Relaxed surfaces of Nb2CN (R-3m)

Miller indices refer to the conventional cell with roughly a = 3.1 Å, c = 15.4 Å. A slab's termination, or an adsorbate's site, needn't be the most stable one. Unless it was free, the lattice is the bulk crystal's, which may come from another functional.

A (10-14) slab (7 C, 7 N and 14 Nb atoms), relaxed in r2SCAN:
28
Lattice="3.1513 0 0 0 6.3077 0 0 0 28.2714" pbc="T T F"
C 1.576 4.724 7.291
N 1.576 1.598 7.464
Nb 0 3.24 7.615
Nb 0 6.232 7.585
Nb 1.576 4.787 9.63
C 0 0.006 9.673
Nb 1.576 1.508 9.733
N 0 3.166 9.68
Nb 0 0.065 11.854
C 1.576 1.562 11.916
N 1.576 4.726 11.912
Nb 0 3.068 11.975
Nb 1.576 1.653 14.091
C 0 3.149 14.136
N 0 6.303 14.136
Nb 1.576 4.644 14.181
Nb 0 3.229 16.296
N 1.576 1.571 16.359
C 1.576 4.735 16.356
Nb 0 6.233 16.418
Nb 1.576 4.789 18.538
Nb 1.576 1.511 18.642
N 0 3.131 18.591
C 0 6.292 18.599
Nb 0 0.065 20.686
Nb 0 3.057 20.657
N 1.576 4.699 20.807
C 1.576 1.573 20.981

A (10-17) slab (14 C, 14 N and 28 Nb atoms), relaxed in r2SCAN:
56
Lattice="6.3025 0 0 -1.5756 8.1912 0 0 0 26.7963" pbc="T T F"
N -0.002 4.577 7.535
Nb 1.495 3.186 7.988
Nb 4.8 3.187 7.989
C 3.148 1.71 8.12
C -0.001 1.7 8.158
Nb 1.601 0.363 8.854
Nb 4.707 0.392 8.862
N 1.571 7.011 9.097
N 4.732 7.004 9.107
Nb -0.006 5.429 9.327
Nb 3.155 5.584 9.645
C 1.587 3.995 9.899
C 4.713 3.996 9.905
Nb 3.152 2.51 10.324
Nb -0.004 2.494 10.361
N 1.581 0.925 10.815
N 4.72 0.931 10.84
Nb 1.535 7.509 11.344
Nb 4.766 7.512 11.341
C 0 6.046 11.651
C 3.15 6.057 11.677
Nb 1.536 4.58 11.983
Nb 4.767 4.581 12.007
N 0.002 3.05 12.547
N 3.15 3.042 12.555
Nb 1.591 1.463 13.034
Nb 4.714 1.467 13.058
C 0.001 0.009 13.395
C 1.575 8.182 13.401
Nb 3.165 6.725 13.739
Nb -0.016 6.728 13.762
N 1.574 5.142 14.25
N 4.728 5.149 14.241
Nb 0.04 3.611 14.813
Nb 3.111 3.61 14.789
C 1.575 2.145 15.145
C 4.728 2.134 15.119
Nb 0.041 0.682 15.453
Nb 3.113 0.679 15.455
N -0.005 7.266 15.981
N 3.158 7.26 15.956
Nb 1.579 5.698 16.435
Nb 4.726 5.681 16.472
C -0.011 4.196 16.897
C 3.165 4.195 16.891
Nb 4.723 2.607 17.151
Nb 1.582 2.762 17.469
N 0.005 1.18 17.7
N 3.146 1.187 17.689
Nb -0.025 7.829 17.943
Nb 3.171 7.799 17.935
C 1.577 6.491 18.638
C 4.73 6.482 18.677
Nb 0.081 5.005 18.808
Nb 3.078 5.004 18.807
N 1.577 3.614 19.261
